Relaxed structures from a DFT study of a regular Ga-O bond near the interface of amorphous HfO2 on amorphous InGa3Zn2O8

They can include metastable forms and reference structures, such as a clean host or a free molecule. Learned potentials proposed many of the starting structures, and made any amorphous part.

A reaction's end (FGa30HHf40In10O160Zn20), relaxed in r2SCAN:
262
Lattice="11 0 0 0 11 0 0 0 25.96" pbc="T T T"
O 6.324 8.366 0.005
Ga 0.896 4.828 0.193
O 0.635 1.306 0.349
Ga 1.833 9.33 0.544
O 4.533 5.731 0.744
O 4.295 10.979 0.653
O 0.585 8.004 0.798
O 10.291 5.816 0.948
O 3.477 8.447 0.907
Zn 4.774 1.881 0.974
In 9.724 2.438 1.065
O 7.704 9.944 1.338
Zn 7.286 0.845 1.713
O 1.849 5.49 1.69
O 7.198 5.861 1.706
Zn 7.096 7.959 1.788
In 9.793 9.813 1.825
O 1.043 10.345 1.923
Ga 1.402 1.288 2.097
O 6.22 2.62 2.139
Zn 5.713 4.573 2.072
Ga 4.511 9.769 2.086
O 3.16 2.016 2.164
Ga 0.521 6.761 2.269
O 9.061 7.771 2.335
O 0.591 3.025 2.357
O 9.348 0.863 2.455
Ga 8.909 5.605 2.53
In 3.478 6.759 2.459
O 8.905 3.718 2.551
Zn 2.647 3.827 2.697
O 5.24 8.076 2.859
O 5.775 0.059 2.972
O 1.716 7.856 3.155
O 4.245 4.893 3.382
O 3.355 10.167 3.474
Zn 7.548 2.874 3.62
O 10.601 5.789 3.562
Zn 4.063 1.017 3.694
Ga 1.515 9.669 3.717
Ga 0.165 4.056 3.862
O 1.176 0.764 4.039
O 10.296 9.652 3.986
O 8.182 6.051 4.293
In 10.084 0.808 4.484
In 9.058 7.955 4.487
Ga 6.75 10.662 4.459
O 1.896 4.236 4.564
Ga 5.452 7.897 4.709
O 7.104 8.899 4.692
O 8.015 1 4.911
O 3.46 6.891 4.87
O 10.232 2.969 5.019
O 6.613 3.564 5.109
O 3.7 2 5.249
Ga 3.454 5.044 5.162
Ga 7.212 5.201 5.556
O 1.607 9.335 5.575
O 5.893 6.451 5.713
O 5.863 0.264 5.956
In 1.895 1.314 5.977
Ga 2.733 8.028 6.094
Zn 5.055 2.94 6.183
O 4.549 8.71 6.318
O 10.804 0.367 6.535
O 9.708 7.935 6.463
Zn 10.992 9.357 6.643
Ga 7.451 1.157 6.736
Ga 10.419 3.422 6.786
O 4.068 4.564 6.849
Ga 4.702 10.411 7.067
O 1.044 2.699 7.291
O 7.914 5.21 7.29
O 10.502 5.176 7.259
O 3.001 0.066 7.357
Zn 5.588 7.227 7.404
O 6.312 2.349 7.57
O 9.082 2.344 7.581
Ga 9.098 6.635 7.615
O 1.988 7.459 7.674
O 8.297 10.799 7.75
Ga 9.925 0.642 8.208
Zn 0.897 5.89 8.245
O 7.351 7.672 8.212
O 0.341 9.888 8.635
O 5.739 10.43 8.576
In 7.677 3.624 8.702
Ga 4.171 4.686 8.812
Ga 7.398 9.459 8.783
O 4.504 6.683 8.904
Ga 2.158 10.388 8.858
Zn 1.747 2.672 8.997
Zn 5.465 1.543 9.149
O 3.751 2.868 9.08
O 10.167 6.922 9.211
Ga 2.79 7.427 9.409
O 3.424 9.21 9.495
O 5.997 4.651 9.566
O 2.307 5.512 9.563
O 1.95 0.798 9.978
Ga 10.672 8.734 9.979
O 8.899 9.421 10.046
O 9.924 1.061 10.056
O 7.166 2.055 10.101
In 6.33 6.67 10.134
O 8.791 4.204 10.505
O 6.364 8.869 10.457
O 1.299 7.919 10.567
Ga 4.805 9.931 10.604
O 1.158 3.19 10.737
Ga 9.538 5.902 10.707
O 4.821 0.743 10.751
Ga 8.301 0.921 10.995
O 8.163 6.977 11.133
Zn 0.514 0.462 11.168
In 3.343 2.109 11.158
Ga 1.878 4.868 11.424
O 3.644 4.18 11.462
Zn 7.183 3.446 11.628
Ga 7.913 8.887 11.59
O 10.935 5.306 11.705
O 10.991 9.639 11.832
O 5.284 6.638 11.925
In 10.312 3.105 11.961
O 7.673 10.674 12.201
O 4.353 9.417 12.311
O 8.398 2.085 12.496
Ga 4.83 5.02 12.54
Ga 1.111 8.106 12.475
O 2.092 6.426 12.746
O 0.146 1.328 12.876
O 2.958 1.173 12.961
O 6.036 3.76 13.084
Zn 5.521 8.163 13.129
O 1.537 3.888 13.217
H 7.646 7.2 13.152
O 7.53 8.166 13.301
O 10.617 7.423 13.409
Zn 10.315 10.496 13.45
Zn 3.357 10.348 13.582
F 8.371 5.707 13.773
O 10.085 3.839 13.949
Hf 0.254 5.482 13.862
O 2.094 8.698 14.024
Hf 7.362 0.927 14.102
Hf 1.721 2.175 14.119
O 4.188 5.288 14.268
Hf 3.126 6.965 14.639
Zn 9.248 7.56 14.725
O 8.822 10.778 14.703
O 5.645 1.855 14.945
O 4.9 7.928 14.926
O 0.251 10.536 15.127
Hf 5.152 3.791 15.23
O 6.157 10.458 15.217
O 8.42 2.217 15.321
O 1.658 5.71 15.303
Hf 8.689 4.327 15.418
O 3.047 10.811 15.436
O 3.128 2.932 15.498
O 10.104 5.856 15.633
O 6.787 4.98 15.676
O 0.695 1.923 15.85
Hf 9.932 0.912 16.076
O 8.046 7.922 16.114
Hf 1.515 9.45 16.152
Hf 4.726 0.547 16.311
Hf 6.192 8.723 16.368
O 2.661 7.669 16.566
O 10.935 8.067 16.736
O 0.139 4.039 17.063
Hf 0.694 6.148 17.056
Hf 1.914 2.982 17.23
O 5.182 3.908 17.223
O 8.486 4.363 17.46
O 4.748 9.739 17.479
O 9.954 10.422 17.521
O 5.469 7.167 17.566
O 6.061 1.13 17.73
Hf 6.766 5.533 17.812
Hf 9.095 8.498 17.814
O 3.523 1.7 17.869
O 9.541 1.861 17.862
O 2.096 10.057 17.919
O 2.259 4.875 18.022
O 7.344 9.573 18.018
Hf 3.652 8.075 18.394
O 1.064 1.725 18.668
Hf 10.036 3.673 18.739
O 8.18 6.815 18.666
Hf 5.274 2.745 18.88
O 10.749 5.78 18.86
O 1.678 7.525 19.016
Hf 10.186 0.483 19.233
Hf 2.696 0.438 19.357
Hf 6.582 10.988 19.366
O 6.096 4.676 19.479
O 10.115 8.389 19.579
O 3.871 6.456 19.677
O 6.996 2.066 19.861
Hf 1.807 5.626 19.911
O 4.688 0.909 20.035
O 3.455 9.414 20.021
O 8.792 4.511 20.103
O 0.811 10.72 20.213
O 8.491 10.791 20.163
O 0.731 3.921 20.26
O 4.148 3.408 20.447
Hf 9.446 6.437 20.396
O 9.854 2.118 20.465
Hf 0.911 8.722 20.543
O 6.236 9.755 21.011
O 2.378 1.575 21.151
Hf 4.761 5.291 21.164
Hf 7.703 3.263 21.302
O 0.4 6.745 21.283
O 8.104 7.65 21.34
Hf 0.582 2.346 21.487
O 2.68 5.562 21.74
Hf 4.424 9.014 21.848
Hf 8.194 9.591 21.854
Hf 4.225 1.985 22.023
O 6.646 4.866 22.001
O 5.342 7.153 22.018
O 10.326 9.425 21.98
O 2.329 8.402 22.091
O 9.129 5.575 22.381
O 6.247 2.128 22.504
O 4.231 10.927 22.517
O 4.256 3.953 22.908
Hf 7.268 6.627 22.927
O 8.715 2.787 22.99
O 0.487 3.484 23.114
Hf 1.666 6.736 23.065
O 0.452 0.931 23.215
O 7.294 8.657 23.53
O 8.729 10.741 23.521
Hf 10.73 10.149 23.776
Hf 9.656 4.384 23.903
O 3.19 1.689 24.026
O 0.38 8.183 23.977
O 4.308 8.891 24.009
Hf 7.117 2.171 24.4
O 3.14 6.341 24.398
O 0.349 5.77 24.509
O 5.834 5.938 24.481
Hf 3.942 10.829 24.546
Hf 1.281 2.173 24.639
O 6.086 0.274 24.669
O 8.567 6.436 24.671
Hf 4.163 4.463 24.784
O 1.928 10.261 24.938
O 8.063 3.864 25.132
Hf 7.529 9.948 25.162
O 5.438 2.98 25.398
Hf 10.228 7.334 25.388
Hf 4.67 7.434 25.357
O 10.705 3.481 25.523
O 2.356 3.805 25.475
O 9.639 9.382 25.535
Zn 7.237 5.449 25.813
O 8.21 1.223 25.886

A reaction's end (FGa30HHf40In10O160Zn20), relaxed in r2SCAN:
262
Lattice="11 0 0 0 11 0 0 0 25.96" pbc="T T T"
O 6.3 8.396 0.003
Ga 0.882 4.834 0.202
O 0.629 1.321 0.365
Ga 1.829 9.35 0.556
O 4.522 5.737 0.747
O 4.307 10.989 0.663
O 0.535 8.064 0.83
O 10.293 5.828 0.941
O 3.466 8.457 0.919
Zn 4.785 1.889 0.991
In 9.727 2.455 1.078
O 7.709 9.963 1.315
Zn 7.294 0.853 1.72
O 1.847 5.525 1.678
O 7.184 5.872 1.709
Zn 7.089 7.978 1.777
In 9.806 9.827 1.795
O 1.062 10.379 1.925
Ga 1.406 1.311 2.112
O 6.226 2.632 2.146
Zn 5.714 4.582 2.082
Ga 4.525 9.783 2.1
O 3.164 2.039 2.166
O 0.592 3.056 2.344
Ga 0.514 6.781 2.272
O 9.04 7.783 2.319
O 9.344 0.874 2.446
O 8.894 3.739 2.548
Ga 8.89 5.626 2.54
In 3.475 6.788 2.472
Zn 2.643 3.854 2.685
O 5.252 8.09 2.865
O 5.782 0.074 2.993
O 1.704 7.872 3.165
O 4.244 4.919 3.381
O 3.354 10.177 3.47
Zn 7.56 2.872 3.631
O 10.581 5.805 3.55
Zn 4.046 1.023 3.698
Ga 1.507 9.689 3.715
Ga 0.156 4.075 3.857
O 10.313 9.678 3.942
O 1.175 0.792 4.043
O 8.162 6.085 4.301
In 10.085 0.805 4.479
O 1.887 4.283 4.534
In 9.06 7.997 4.455
Ga 6.743 10.7 4.501
Ga 5.475 7.904 4.723
O 7.112 8.933 4.702
O 8.013 1.054 4.897
O 3.472 6.939 4.861
O 10.22 2.963 4.988
O 6.616 3.569 5.12
Ga 3.434 5.09 5.141
O 3.674 1.981 5.262
Ga 7.2 5.216 5.562
O 1.649 9.412 5.579
O 5.864 6.445 5.739
O 5.875 0.336 5.994
In 1.894 1.257 6.013
Ga 2.779 8.098 6.088
Zn 5.036 2.936 6.161
O 9.881 7.909 6.338
O 4.59 8.755 6.317
O 10.811 0.37 6.551
Ga 7.469 1.298 6.728
Ga 10.414 3.416 6.75
Zn 0.061 9.361 6.708
O 4.006 4.544 6.809
O 10.598 5.184 7.093
Ga 4.734 10.444 7.099
O 1.02 2.681 7.288
O 7.961 5.238 7.278
O 3.021 0.052 7.411
Ga 9.251 6.602 7.447
Zn 5.721 7.3 7.438
O 6.296 2.439 7.597
O 9.055 2.42 7.59
O 2.001 7.508 7.648
O 8.297 10.901 7.692
O 7.518 7.861 7.913
Ga 9.912 0.704 8.196
Zn 0.945 5.91 8.161
O 5.769 10.434 8.616
Ga 4.068 4.651 8.714
Ga 7.445 9.53 8.682
O 0.361 9.843 8.679
In 7.62 3.755 8.781
O 4.458 6.744 8.799
Ga 2.159 10.384 8.911
Zn 1.647 2.679 9.021
O 3.656 2.852 9.081
O 10.28 6.891 9.059
Zn 5.457 1.616 9.158
H 7.887 7.12 9.25
Ga 2.764 7.466 9.389
O 2.34 5.494 9.53
O 5.786 4.607 9.574
O 3.429 9.229 9.584
O 1.897 0.828 9.968
O 9.907 1.067 10.039
O 7.885 6.482 10.023
Ga 10.655 8.697 10.047
O 8.848 9.475 9.994
O 7.145 2.136 10.135
In 5.874 6.593 10.341
O 6.363 8.723 10.406
O 8.857 4.15 10.597
Ga 9.594 5.894 10.562
O 1.324 7.862 10.59
Ga 4.887 9.926 10.617
O 4.819 0.745 10.717
O 1.087 3.207 10.767
Ga 8.291 0.971 10.972
In 3.304 2.056 11.123
Zn 0.481 0.533 11.189
Ga 1.8 4.898 11.384
F 9.641 7.624 11.442
Ga 7.894 8.959 11.547
Zn 7.256 3.459 11.722
O 3.478 4.077 11.651
O 10.954 5.383 11.702
O 0.122 9.688 11.83
In 10.305 3.16 12.084
O 4.948 6.641 12.121
O 7.588 10.716 12.149
O 4.609 9.468 12.376
O 8.402 2.042 12.538
Ga 1.144 8.098 12.489
Ga 4.68 4.943 12.65
O 2.062 6.356 12.802
O 2.913 1.068 12.898
O 0.097 1.336 12.936
O 7.614 7.979 13.04
O 6.073 3.872 13.102
Zn 5.712 8.152 13.23
O 1.24 3.795 13.381
Zn 10.409 10.449 13.446
Zn 3.442 10.296 13.563
O 10.749 7.552 13.68
O 9.599 4.275 13.768
Hf 0.193 5.574 13.892
O 2.219 8.674 13.99
Hf 7.428 0.833 14.08
Hf 1.773 2.088 14.14
O 4.195 5.199 14.43
Zn 8.984 7.764 14.406
Hf 3.172 6.93 14.659
O 8.875 10.643 14.665
O 5.752 1.849 14.91
O 4.965 7.868 14.973
O 0.335 10.496 15.128
Hf 5.362 3.791 15.242
O 6.181 10.439 15.234
O 8.564 2.103 15.313
O 1.639 5.721 15.334
O 3.109 10.766 15.434
O 3.206 2.795 15.493
Hf 8.939 4.131 15.737
O 7.071 4.894 15.665
O 10.038 5.878 15.673
O 0.692 1.896 15.831
O 8.06 7.947 16.048
Hf 9.987 0.785 16.082
Hf 1.585 9.392 16.154
Hf 4.749 0.583 16.276
Hf 6.207 8.72 16.416
O 2.757 7.662 16.572
O 0.017 8.04 16.801
O 10.991 3.979 16.994
Hf 0.637 6.102 17.052
Hf 1.912 2.934 17.194
O 5.295 3.944 17.229
O 9.98 10.341 17.522
O 5.515 7.156 17.622
O 4.801 9.774 17.556
O 6.085 1.149 17.701
O 8.441 4.223 17.715
Hf 9.142 8.425 17.766
O 3.545 1.724 17.865
O 9.602 1.79 17.865
Hf 6.803 5.501 17.871
O 2.122 10.047 17.909
O 2.181 4.795 18.001
O 7.399 9.532 18.019
Hf 3.683 8.044 18.42
O 1.101 1.729 18.645
O 8.235 6.766 18.658
Hf 5.293 2.731 18.887
Hf 10.093 3.596 18.858
O 10.768 5.707 18.897
O 1.708 7.495 19.029
Hf 10.173 0.403 19.241
Hf 2.717 0.43 19.339
Hf 6.559 10.945 19.318
O 6.166 4.637 19.547
O 3.873 6.37 19.644
O 10.137 8.367 19.57
O 6.988 2.033 19.862
Hf 1.815 5.59 19.913
O 4.689 0.892 20.011
O 3.439 9.387 20.036
O 8.466 10.774 20.145
O 0.833 10.706 20.2
O 0.772 3.873 20.312
O 8.9 4.471 20.258
Hf 9.471 6.441 20.442
O 9.911 2.045 20.452
O 4.169 3.399 20.457
Hf 0.941 8.707 20.532
O 6.215 9.745 20.98
O 2.397 1.541 21.149
Hf 4.75 5.289 21.207
Hf 7.623 3.278 21.297
O 0.415 6.731 21.283
O 8.081 7.65 21.323
Hf 0.6 2.276 21.515
O 2.683 5.57 21.748
Hf 8.174 9.591 21.835
Hf 4.422 9.024 21.866
Hf 4.218 1.986 22.041
O 6.64 4.888 22.05
O 5.316 7.159 22.01
O 10.316 9.419 21.962
O 2.325 8.407 22.105
O 6.229 2.134 22.516
O 9.143 5.68 22.47
O 4.251 10.938 22.532
O 8.707 2.8 22.943
O 4.244 3.958 22.924
Hf 7.261 6.661 22.96
O 0.493 3.458 23.119
Hf 1.663 6.742 23.078
O 0.46 0.919 23.228
O 7.228 8.696 23.497
O 8.72 10.74 23.5
Hf 10.716 10.137 23.763
Hf 9.681 4.355 23.867
O 3.19 1.695 24.03
O 0.385 8.189 23.983
O 4.289 8.898 24.019
Hf 7.113 2.198 24.406
O 3.126 6.345 24.41
O 0.336 5.771 24.505
O 5.814 5.956 24.486
Hf 3.946 10.837 24.563
O 6.089 0.298 24.679
Hf 1.284 2.17 24.662
O 8.497 6.577 24.735
Hf 4.157 4.476 24.807
O 1.934 10.28 24.95
O 8.06 3.916 25.076
Hf 7.522 9.959 25.148
O 5.442 2.997 25.409
Hf 10.221 7.337 25.393
Hf 4.654 7.445 25.372
O 10.695 3.487 25.52
O 2.347 3.809 25.488
O 9.633 9.404 25.512
Zn 7.236 5.474 25.816
O 8.214 1.268 25.88

A reaction's end (FGa30HHf40In10O160Zn20), relaxed in r2SCAN:
262
Lattice="11 0 0 0 11 0 0 0 25.96" pbc="T T T"
O 6.317 8.373 -0.001
Ga 0.894 4.835 0.181
O 0.63 1.31 0.347
Ga 1.827 9.335 0.537
O 4.527 5.736 0.742
O 4.288 10.982 0.653
O 0.573 8.015 0.802
O 10.286 5.82 0.944
O 3.468 8.45 0.905
Zn 4.768 1.883 0.966
In 9.725 2.438 1.059
O 7.698 9.949 1.333
Zn 7.281 0.847 1.704
O 1.841 5.491 1.684
O 7.191 5.858 1.695
Zn 7.09 7.959 1.776
In 9.788 9.813 1.815
O 1.041 10.349 1.921
Ga 1.399 1.286 2.093
O 6.217 2.618 2.132
Zn 5.706 4.572 2.057
Ga 4.503 9.769 2.082
O 3.156 2.015 2.164
Ga 0.515 6.762 2.265
O 9.051 7.773 2.323
O 0.587 3.022 2.361
In 3.473 6.758 2.449
O 9.344 0.863 2.453
O 8.906 3.717 2.548
Ga 8.905 5.605 2.511
Zn 2.632 3.827 2.688
O 5.235 8.075 2.852
O 5.767 0.059 2.97
O 1.711 7.852 3.155
O 4.238 4.886 3.373
O 3.35 10.161 3.477
Zn 7.542 2.876 3.61
O 10.593 5.791 3.559
Zn 4.056 1.014 3.691
Ga 1.508 9.666 3.712
Ga 0.152 4.054 3.86
O 1.169 0.758 4.042
O 10.291 9.645 3.979
O 8.169 6.051 4.27
In 10.078 0.799 4.479
In 9.049 7.951 4.473
Ga 6.743 10.656 4.452
O 1.884 4.238 4.562
Ga 5.445 7.894 4.7
O 7.098 8.893 4.689
O 8.014 0.98 4.922
O 3.46 6.884 4.86
O 10.219 2.963 5.016
O 6.596 3.558 5.096
Ga 3.449 5.036 5.148
O 3.69 1.986 5.254
Ga 7.199 5.197 5.526
O 1.593 9.326 5.572
O 5.895 6.456 5.713
O 5.857 0.246 5.955
In 1.888 1.296 5.98
Ga 2.727 8.023 6.079
Zn 5.045 2.931 6.181
O 4.539 8.7 6.312
O 10.799 0.348 6.537
O 9.688 7.921 6.458
Zn 10.984 9.335 6.646
Ga 7.446 1.122 6.744
Ga 10.397 3.394 6.786
O 4.056 4.564 6.84
Ga 4.696 10.398 7.067
O 7.926 5.195 7.246
O 1.032 2.691 7.288
O 10.499 5.15 7.278
O 2.988 0.039 7.359
Zn 5.569 7.22 7.399
O 6.298 2.32 7.562
O 9.062 2.313 7.575
Ga 9.101 6.608 7.597
O 1.971 7.443 7.655
O 8.29 10.764 7.778
Ga 9.923 0.614 8.205
Zn 0.963 5.822 8.164
O 7.334 7.633 8.271
O 0.312 9.864 8.648
O 5.73 10.391 8.573
In 7.643 3.63 8.665
Ga 4.161 4.685 8.806
Ga 7.383 9.439 8.815
O 4.47 6.706 8.899
Ga 2.139 10.377 8.862
Zn 1.746 2.659 8.991
Zn 5.442 1.53 9.146
O 3.749 2.864 9.071
O 10.106 6.932 9.214
Ga 2.75 7.419 9.406
O 5.988 4.697 9.508
O 2.304 5.491 9.548
O 3.383 9.196 9.534
O 1.921 0.797 9.96
O 9.907 1.029 10.045
Ga 10.649 8.732 10.02
O 7.101 2.136 10.111
In 6.29 6.701 10.116
O 8.862 9.357 10.128
O 8.819 4.175 10.414
O 6.368 8.866 10.483
Ga 9.633 5.806 10.617
O 1.256 7.87 10.567
Ga 4.774 9.897 10.648
O 4.762 0.706 10.712
O 1.203 3.171 10.751
Ga 8.292 1.066 10.977
Zn 0.504 0.462 11.168
In 3.331 2.106 11.158
O 8.183 6.787 11.245
O 3.678 4.185 11.442
Ga 1.91 4.859 11.447
Zn 7.253 3.534 11.643
O 10.957 5.259 11.716
Ga 7.842 9.121 11.688
O 0.007 9.638 11.833
O 5.368 6.607 11.949
In 10.402 3.095 12.047
H 7.995 6.522 12.174
O 7.495 10.898 12.153
O 4.402 9.345 12.355
O 8.491 2.187 12.479
Ga 4.853 5.001 12.546
Ga 1.105 8.085 12.482
O 2.114 6.419 12.739
O 0.21 1.298 12.899
O 3.02 1.167 12.973
O 6.062 3.74 13.084
O 1.571 3.873 13.222
Zn 5.679 8.117 13.176
O 7.599 8.351 13.275
O 10.606 7.398 13.385
Zn 10.363 10.462 13.471
Zn 3.41 10.325 13.589
F 8.376 5.602 13.659
Hf 0.274 5.502 13.889
O 10.162 3.827 14.028
O 2.094 8.693 14.022
Hf 7.346 0.958 14.104
Hf 1.783 2.161 14.142
O 4.21 5.297 14.266
Zn 8.951 7.513 14.435
Hf 3.162 6.991 14.636
O 8.843 10.828 14.643
O 4.932 7.941 14.937
O 5.642 1.882 14.963
O 0.259 10.528 15.149
Hf 5.182 3.817 15.246
O 6.184 10.5 15.237
O 8.421 2.234 15.329
O 1.684 5.737 15.307
O 3.063 10.822 15.428
O 3.152 2.949 15.515
Hf 8.73 4.324 15.454
O 10.092 5.892 15.616
O 6.826 5.005 15.673
O 0.725 1.911 15.856
Hf 9.945 0.921 16.062
O 8.055 7.915 16.087
Hf 1.53 9.445 16.164
Hf 4.729 0.568 16.322
Hf 6.223 8.746 16.374
O 2.712 7.693 16.562
O 10.991 8.077 16.782
O 0.126 4.04 17.047
Hf 0.681 6.147 17.046
Hf 1.915 2.99 17.236
O 5.204 3.943 17.232
O 8.491 4.36 17.483
O 4.777 9.77 17.504
O 9.954 10.43 17.504
O 5.492 7.193 17.578
O 6.077 1.158 17.728
Hf 6.78 5.551 17.816
Hf 9.128 8.486 17.764
O 3.534 1.717 17.872
O 9.557 1.865 17.855
O 2.114 10.074 17.92
O 2.251 4.882 18.016
O 7.376 9.582 18.004
Hf 3.674 8.088 18.397
O 1.074 1.742 18.675
O 8.202 6.823 18.656
Hf 10.048 3.674 18.75
Hf 5.288 2.761 18.884
O 10.76 5.785 18.86
O 1.699 7.54 19.024
Hf 10.184 0.479 19.224
Hf 6.585 10.989 19.346
Hf 2.707 0.45 19.358
O 6.118 4.686 19.49
O 10.12 8.403 19.566
O 3.883 6.455 19.667
O 7.001 2.073 19.863
Hf 1.815 5.639 19.905
O 4.695 0.922 20.033
O 3.463 9.428 20.025
O 8.811 4.521 20.115
O 0.815 10.732 20.208
O 8.489 10.804 20.158
O 0.741 3.93 20.265
O 4.154 3.42 20.444
Hf 9.453 6.456 20.391
O 9.863 2.121 20.453
Hf 0.913 8.733 20.532
O 6.235 9.762 20.997
O 2.385 1.58 21.154
Hf 4.765 5.302 21.163
Hf 7.7 3.278 21.296
O 0.403 6.758 21.278
O 8.102 7.661 21.334
Hf 0.587 2.347 21.479
O 2.686 5.578 21.736
Hf 4.427 9.026 21.846
Hf 8.191 9.602 21.844
Hf 4.23 1.994 22.019
O 6.647 4.877 22.009
O 5.342 7.164 22.015
O 10.321 9.435 21.974
O 2.33 8.417 22.09
O 9.133 5.598 22.387
O 6.248 2.139 22.506
O 4.241 10.938 22.518
O 4.254 3.96 22.904
Hf 7.269 6.641 22.924
O 8.719 2.794 22.978
O 0.489 3.486 23.11
Hf 1.667 6.751 23.057
O 0.452 0.937 23.21
O 7.283 8.672 23.521
O 8.723 10.751 23.516
Hf 10.724 10.157 23.769
Hf 9.661 4.387 23.89
O 3.19 1.696 24.026
O 0.378 8.194 23.975
O 4.303 8.899 24.008
Hf 7.119 2.181 24.395
O 3.134 6.346 24.398
O 0.347 5.779 24.504
O 5.827 5.946 24.477
Hf 3.94 10.838 24.544
Hf 1.279 2.176 24.635
O 6.084 0.286 24.675
O 8.556 6.461 24.675
Hf 4.16 4.469 24.779
O 1.925 10.271 24.935
O 8.064 3.876 25.118
Hf 7.525 9.954 25.154
Hf 4.664 7.44 25.35
O 5.439 2.99 25.398
Hf 10.225 7.341 25.382
O 10.704 3.487 25.519
O 2.354 3.809 25.473
O 9.634 9.391 25.529
Zn 7.232 5.455 25.8
O 8.213 1.233 25.883
